Relaxed structures from a DFT study of SiH2(NEt2)2 adsorbed on a free monolayer of MoS2, with one top S in 16 missing

They can include metastable forms and reference structures, such as a clean host or a free molecule. Learned potentials proposed many of the starting structures, and made any amorphous part.

A slab (C8H22Mo16N2S31Si), relaxed in r2SCAN+rVV10 with the first atom held:
80
Lattice="12.6927 0 0 -6.3464 10.9922 0 0 0 27" pbc="T T F"
S 1.587 0.916 5.052
S 11.073 0.915 5.05
S 4.768 6.416 5.041
S 7.897 6.42 5.047
S 3.164 9.198 5.044
S 6.331 9.177 4.994
S 4.747 0.935 5.103
S 7.913 0.933 5.102
S -0.017 3.676 5.075
S 3.167 3.671 5.09
S 6.332 3.671 5.101
S 9.493 3.672 5.091
S -1.608 6.426 5.072
S 1.57 6.425 5.066
S -3.196 9.198 5.05
S -0.017 9.19 5.087
Mo -0.016 1.815 6.606
Mo 3.152 1.837 6.647
Mo 9.508 1.836 6.646
Mo -1.607 4.592 6.633
Mo 1.575 4.592 6.63
Mo 4.752 4.603 6.641
Mo 7.91 4.605 6.644
Mo -0.018 7.349 6.624
Mo -3.216 7.359 6.605
Mo 3.185 7.355 6.592
Mo 6.331 7.397 6.558
Mo -4.824 10.063 6.566
Mo -1.614 10.092 6.644
Mo 1.584 10.09 6.643
Mo 4.792 10.063 6.563
Mo 6.332 1.845 6.663
S 4.784 6.504 8.148
S 1.524 0.857 8.163
S 4.733 0.924 8.211
S 7.931 0.92 8.212
S 11.135 0.857 8.158
S -0.016 3.656 8.172
S 3.154 3.685 8.199
S 6.331 3.692 8.209
S 9.507 3.682 8.199
S -1.62 6.439 8.17
S 1.588 6.443 8.158
S 7.874 6.506 8.16
S -3.275 9.171 8.159
S -0.015 9.167 8.195
S 3.246 9.162 8.154
H 6.003 10.014 9.972
H 5.804 8.289 10.294
H 3.33 6.383 10.475
H 7.384 9.065 10.518
H 3.796 10.379 10.517
C 6.306 9.199 10.633
H 4.985 4.86 10.833
H 1.215 5.119 10.825
H 9.982 1.721 11.286
H 6.124 6.133 11.286
H 2.134 7.331 11.331
H 11.639 1.156 11.45
C 2.792 6.461 11.434
H 2.552 4.304 11.626
C 1.944 5.211 11.633
C 3.778 10.587 11.6
C 5.565 5.272 11.663
C 10.622 1.017 11.823
H 2.73 10.517 11.902
H 6.28 4.507 11.973
C 5.95 9.501 12.084
N 4.517 9.577 12.337
H 6.442 10.431 12.395
N 3.715 6.725 12.527
H 1.407 5.257 12.582
H 6.36 8.714 12.727
C 4.669 5.668 12.833
H 10.608 1.274 12.885
H 4.139 4.777 13.194
Si 3.781 8.296 13.221
H 2.389 8.765 13.441
H 5.287 6.011 13.666
H 4.565 8.098 14.466

A slab (C8H22Mo16N2S31Si), relaxed in r2SCAN+rVV10 with the first atom held:
80
Lattice="12.6927 0 0 -6.3464 10.9922 0 0 0 27" pbc="T T F"
S 1.587 0.916 5.052
S 11.07 0.916 5.047
S 4.765 6.42 5.045
S 7.894 6.422 5.049
S -3.198 9.198 5.05
S 3.161 9.2 5.047
S 6.328 9.177 4.995
S 4.747 0.936 5.102
S 7.91 0.934 5.102
S -0.02 3.677 5.073
S 3.166 3.672 5.088
S 6.33 3.674 5.102
S 9.491 3.676 5.091
S -1.608 6.429 5.075
S 1.569 6.428 5.07
S -0.017 9.189 5.088
Mo -0.018 1.817 6.603
Mo 3.151 1.838 6.646
Mo 9.506 1.838 6.644
Mo -1.609 4.593 6.633
Mo 1.573 4.591 6.627
Mo 4.748 4.605 6.642
Mo 7.908 4.607 6.646
Mo -0.018 7.35 6.629
Mo -3.218 7.36 6.607
Mo 3.183 7.359 6.599
Mo 6.328 7.399 6.561
Mo -4.827 10.064 6.565
Mo -1.617 10.094 6.642
Mo 1.582 10.093 6.644
Mo 4.789 10.065 6.563
Mo 6.329 1.848 6.663
S 1.521 0.859 8.162
S 4.731 0.925 8.21
S 7.928 0.924 8.212
S 11.133 0.861 8.153
S -0.017 3.656 8.171
S 3.15 3.685 8.197
S 6.327 3.695 8.211
S 9.506 3.683 8.198
S -1.623 6.44 8.173
S 1.59 6.435 8.162
S 4.78 6.505 8.153
S 7.872 6.508 8.162
S -3.276 9.174 8.159
S -0.02 9.173 8.193
S 3.243 9.169 8.161
H 5.986 9.978 9.875
H 5.641 8.306 10.325
H 7.311 8.906 10.323
H 3.262 7.091 10.537
C 6.275 9.168 10.549
H 3.891 10.638 10.639
H 0.873 7.744 10.658
H 4.799 5.276 10.896
H -0.613 1.235 11.215
H 10.509 2.026 11.254
H 1.886 9.006 11.344
H 2.308 5.969 11.495
C 2.707 6.993 11.488
C 1.549 7.976 11.483
H 6.053 6.309 11.595
C 11.122 1.264 11.741
C 4.061 10.912 11.696
C 5.333 5.517 11.818
C 6.128 9.584 12.006
H 9.417 0.025 12.145
H 5.887 4.625 12.119
H -5.934 10.461 12.2
H 0.985 7.922 12.415
N 4.754 9.852 12.411
N 3.593 7.14 12.633
H 6.516 8.788 12.65
H 11.307 1.571 12.772
C 4.372 5.943 12.926
H 3.681 5.114 13.133
Si 3.942 8.667 13.359
H 4.934 6.119 13.846
H 2.698 9.348 13.793
H 4.821 8.301 14.496

A slab (C8H22Mo16N2S31Si), relaxed in r2SCAN+rVV10 with the first atom held:
80
Lattice="12.6927 0 0 -6.3464 10.9922 0 0 0 27" pbc="T T F"
S 1.587 0.916 5.052
S 11.075 0.919 5.046
S 4.765 6.422 5.036
S 7.895 6.423 5.038
S -3.197 9.203 5.045
S 3.165 9.204 5.042
S 6.331 9.18 4.992
S 4.746 0.936 5.099
S 7.912 0.938 5.095
S -0.014 3.677 5.07
S 3.166 3.671 5.085
S 6.33 3.675 5.094
S 9.493 3.677 5.082
S -1.604 6.43 5.061
S 1.574 6.428 5.063
S -0.015 9.194 5.081
Mo -0.016 1.819 6.604
Mo 3.152 1.837 6.644
Mo 9.508 1.841 6.638
Mo -1.606 4.596 6.622
Mo 1.576 4.595 6.626
Mo 4.75 4.606 6.634
Mo 7.91 4.609 6.636
Mo -3.216 7.36 6.594
Mo -0.013 7.352 6.617
Mo 3.183 7.362 6.592
Mo 6.33 7.399 6.552
Mo -4.825 10.064 6.565
Mo -1.614 10.093 6.639
Mo 1.585 10.096 6.636
Mo 4.792 10.066 6.561
Mo 6.33 1.849 6.657
S 4.78 6.505 8.14
S 1.522 0.858 8.163
S 4.734 0.924 8.208
S 7.929 0.927 8.204
S 11.132 0.864 8.153
S -0.017 3.663 8.167
S 3.154 3.687 8.193
S 6.33 3.698 8.203
S 9.508 3.689 8.191
S -1.617 6.444 8.153
S 1.591 6.444 8.162
S 7.875 6.509 8.15
S -3.275 9.168 8.154
S -0.012 9.17 8.187
S 3.246 9.172 8.155
H 6.094 8.394 10.016
H -2.887 7.249 10.46
H 5.948 6.11 10.676
H -5.128 9.054 10.701
H 5.84 10.804 10.67
H -1.489 9.028 10.802
H 3.959 7.641 10.885
C 6.532 8.77 10.949
H -1.594 5.172 10.993
H -2.8 10.142 11.208
H 8.858 6.069 11.333
H 3.607 6 11.421
C -2.99 6.758 11.441
C 5.776 10.008 11.417
C 4.197 6.893 11.646
C -1.932 9.613 11.611
H 4.723 9.786 11.596
C -1.727 5.96 11.739
H -0.834 6.588 11.713
C 5.682 6.555 11.65
N 6.554 7.685 11.927
H -1.191 10.352 11.923
H 6.202 10.385 12.349
H 5.876 5.787 12.403
N -3.339 7.734 12.462
H 3.886 7.285 12.616
H -1.791 5.494 12.724
C -2.332 8.73 12.789
Si 7.776 7.674 13.133
H -1.433 8.248 13.197
H -2.733 9.354 13.591
H 7.503 6.423 13.891
H -4.962 8.856 14.036

A slab (C8H22Mo16N2S31Si), relaxed in r2SCAN+rVV10 with the first atom held:
80
Lattice="12.6927 0 0 -6.3464 10.9922 0 0 0 27" pbc="T T F"
S 1.587 0.916 5.052
S -3.197 9.198 5.05
S 6.331 9.177 5.006
S 4.75 0.938 5.096
S 7.918 0.936 5.102
S 11.077 0.916 5.058
S -0.017 3.678 5.079
S 3.165 3.676 5.09
S 6.334 3.679 5.101
S 9.493 3.676 5.095
S -1.606 6.431 5.079
S 1.572 6.43 5.078
S 4.767 6.425 5.051
S 7.894 6.426 5.057
S -0.012 9.187 5.088
S 3.167 9.2 5.054
Mo -0.013 1.818 6.612
Mo 3.154 1.839 6.643
Mo 9.511 1.839 6.649
Mo -1.608 4.596 6.635
Mo 1.574 4.595 6.635
Mo 4.751 4.606 6.642
Mo 7.91 4.609 6.65
Mo -3.215 7.363 6.611
Mo -0.016 7.351 6.634
Mo 3.184 7.36 6.608
Mo 6.326 7.401 6.572
Mo -4.821 10.068 6.57
Mo -1.611 10.095 6.637
Mo 1.584 10.094 6.645
Mo 4.793 10.063 6.574
Mo 6.333 1.85 6.658
S 1.531 0.861 8.164
S 4.738 0.924 8.201
S 7.927 0.927 8.21
S 11.138 0.861 8.168
S -0.018 3.661 8.173
S 3.155 3.684 8.196
S 6.328 3.693 8.21
S 9.508 3.685 8.202
S -1.621 6.442 8.177
S 1.589 6.442 8.174
S 4.78 6.498 8.162
S 7.875 6.511 8.168
S -3.266 9.179 8.157
S -0.017 9.175 8.197
S 3.239 9.172 8.165
H -5.322 9.565 10.197
H 5.158 8.414 10.274
H 1.66 2.519 10.42
H 3.939 2.484 10.771
H 0.971 4.873 10.825
H 6.089 10.611 10.766
H -3.783 8.034 10.938
C 6.683 9.733 11.04
H 3.837 0.773 11.191
C 5.76 8.529 11.177
H 0.151 2.63 11.306
H 6.318 7.601 11.318
C 1.227 2.811 11.393
H -2.729 9.354 11.454
C 4.064 1.766 11.585
C 1.472 4.298 11.607
H 2.534 4.548 11.563
C -3.343 8.523 11.81
H 5.114 1.79 11.885
H 5.084 8.656 12.026
H -2.69 7.796 12.298
N -5.277 10.052 12.255
N 1.732 1.971 12.467
H 1.083 4.618 12.576
H 12.133 0.966 12.846
C 3.155 2.095 12.763
C -4.412 9.006 12.784
Si 0.867 0.589 13.017
H 3.373 3.107 13.124
H 7.682 8.144 13.107
H 3.379 1.422 13.597
H -3.933 9.397 13.685
H 1.298 0.369 14.419

The free adsorbate (C8H22N2Si), relaxed in r2SCAN+rVV10:
33
C8H22N2Si
Si -0.466 0.269 1.245
H 0.33 0.124 2.495
H -1.853 0.728 1.541
C 1.587 0.834 -1.712
C 1.502 1.391 -0.295
N 0.138 1.49 0.208
C -0.608 2.668 -0.204
C -0.255 3.925 0.585
H 1.185 -0.179 -1.742
H 1.016 1.448 -2.411
H 2.622 0.807 -2.06
H 2.077 0.745 0.378
H 1.985 2.374 -0.25
H -0.444 2.848 -1.275
H -1.674 2.46 -0.089
H 0.808 4.159 0.51
H -0.495 3.789 1.641
H -0.813 4.787 0.213
C 1.588 -2.77 0.322
C 0.327 -2.423 1.108
N -0.41 -1.298 0.554
C -1.188 -1.572 -0.648
C -2.496 -2.306 -0.373
H 2.281 -1.926 0.322
H 1.36 -3.017 -0.716
H 2.094 -3.631 0.764
H -0.322 -3.305 1.168
H 0.601 -2.179 2.137
H -1.402 -0.616 -1.14
H -0.585 -2.143 -1.364
H -2.318 -3.273 0.1
H -3.131 -1.718 0.291
H -3.042 -2.487 -1.302
